Relaxed structures: CaFI on phosphorene

In the stack, the two sheets are strained by up to about 3% to share a cell.

The stack (Ca20F20I20P40), relaxed in r2SCAN+rVV10:
100
Lattice="11.0675 0 0 -2.8231 13.9711 0 0 0 25.6265" pbc="T T F"
P 10.885 0.387 7.012
P 8.756 1.012 7.006
P 2.855 1.783 7.003
P 0.725 2.41 7.007
P 5.889 3.179 7.008
P 3.761 3.806 7.013
P 8.931 4.575 7.015
P 6.803 5.2 7.008
P 0.902 5.974 6.999
P -1.229 6.598 6.983
P 3.937 7.374 6.983
P 1.807 8 7.004
P 6.974 8.77 7.011
P 4.847 9.395 7.017
P -1.05 10.163 7.016
P 7.89 10.79 7.004
P 1.988 11.561 7
P -0.144 12.186 6.988
P 5.022 12.961 6.997
P 2.893 13.586 7.009
P 5.35 0.384 9.085
P 3.215 1.011 9.074
P 8.385 1.78 9.082
P 6.257 2.411 9.082
P 0.362 3.178 9.082
P 9.298 3.806 9.091
P 3.398 4.579 9.083
P 1.262 5.209 9.076
P 6.43 5.975 9.078
P 4.301 6.604 9.052
P 9.471 7.365 9.055
P 7.344 7.997 9.08
P 1.447 8.764 9.082
P -0.688 9.391 9.091
P 4.481 10.166 9.092
P 2.35 10.797 9.076
P 7.523 11.562 9.075
P 5.396 12.19 9.067
P -0.503 12.955 9.059
P -2.636 13.586 9.082
I 9.995 1.567 12.746
I 7.21 4.357 12.747
I 4.458 1.572 12.757
I 1.678 4.355 12.765
I -1.095 7.154 12.768
I 4.436 7.16 12.767
I 7.186 9.949 12.75
I 1.651 9.951 12.769
I -1.132 12.743 12.767
I 4.399 12.747 12.755
Ca 1.687 1.566 14.427
Ca 7.225 1.568 14.425
Ca 4.448 4.361 14.426
Ca 9.975 4.358 14.426
Ca 1.667 7.155 14.429
Ca 7.2 7.155 14.427
Ca -1.115 9.948 14.427
Ca 4.425 9.951 14.426
Ca 1.646 12.745 14.428
Ca 7.175 12.743 14.426
F 0.309 0.171 15.712
F 3.077 0.171 15.707
F 5.844 0.172 15.712
F 8.611 0.171 15.707
F 0.298 2.964 15.709
F 3.066 2.965 15.71
F 5.833 2.964 15.709
F 8.599 2.964 15.712
F 0.287 5.758 15.711
F 3.054 5.758 15.708
F 5.822 5.759 15.712
F 8.588 5.758 15.708
F 0.276 8.553 15.709
F 3.043 8.554 15.711
F 5.811 8.553 15.71
F 8.576 8.553 15.712
F 0.264 11.348 15.71
F 3.032 11.347 15.709
F 5.798 11.348 15.712
F 8.565 11.347 15.709
Ca 4.454 1.568 16.995
Ca 9.989 1.567 16.995
Ca 1.677 4.361 16.994
Ca 7.21 4.361 16.995
Ca -1.101 7.156 16.994
Ca 4.432 7.156 16.994
Ca 7.188 9.95 16.995
Ca 1.654 9.95 16.994
Ca -1.124 12.744 16.994
Ca 4.409 12.744 16.994
I 1.688 1.567 18.663
I 7.221 1.567 18.663
I 4.443 4.361 18.663
I 9.977 4.361 18.663
I 1.665 7.155 18.663
I 7.199 7.155 18.663
I -1.113 9.95 18.663
I 4.421 9.95 18.663
I 1.642 12.744 18.663
I 7.176 12.744 18.663
